Relaxed crystal structures

PaNi2 (Fd-3m), relaxed in r2SCAN:
{"group": "Fd-3m", "origin": 2, "cell": {"a": 7.069}, "sites": [["Pa", "8a", 0.125, 0.125, 0.125], ["Ni", "16d", 0.5, 0.5, 0.5]]}

PaCo2 (Fd-3m), relaxed in r2SCAN:
{"group": "Fd-3m", "origin": 2, "cell": {"a": 6.964}, "sites": [["Pa", "8a", 0.125, 0.125, 0.125], ["Co", "16d", 0.5, 0.5, 0.5]]}

PaRhPb (F-43m), relaxed in r2SCAN:
{"group": "F-43m", "cell": {"a": 6.627}, "sites": [["Pa", "4a", 0, 0, 0], ["Pb", "4b", 0.5, 0.5, 0.5], ["Rh", "4c", 0.25, 0.25, 0.25]]}

PaRhSn (F-43m), relaxed in PBEsol:
{"group": "F-43m", "cell": {"a": 6.511}, "sites": [["Pa", "4a", 0, 0, 0], ["Sn", "4b", 0.5, 0.5, 0.5], ["Rh", "4c", 0.25, 0.25, 0.25]]}

PaPtSn (F-43m), relaxed in PBEsol:
{"group": "F-43m", "cell": {"a": 6.6}, "sites": [["Pa", "4a", 0, 0, 0], ["Sn", "4b", 0.5, 0.5, 0.5], ["Pt", "4c", 0.25, 0.25, 0.25]]}

PaPtIn (P-62m), relaxed in r2SCAN:
{"group": "P-62m", "cell": {"a": 7.357, "c": 4.218}, "sites": [["Pa", "3g", 0.5834, 0, 0.5], ["In", "3f", 0.2483, 0, 0], ["Pt", "2c", "1/3", "2/3", 0], ["Pt", "1b", 0, 0, 0.5]]}
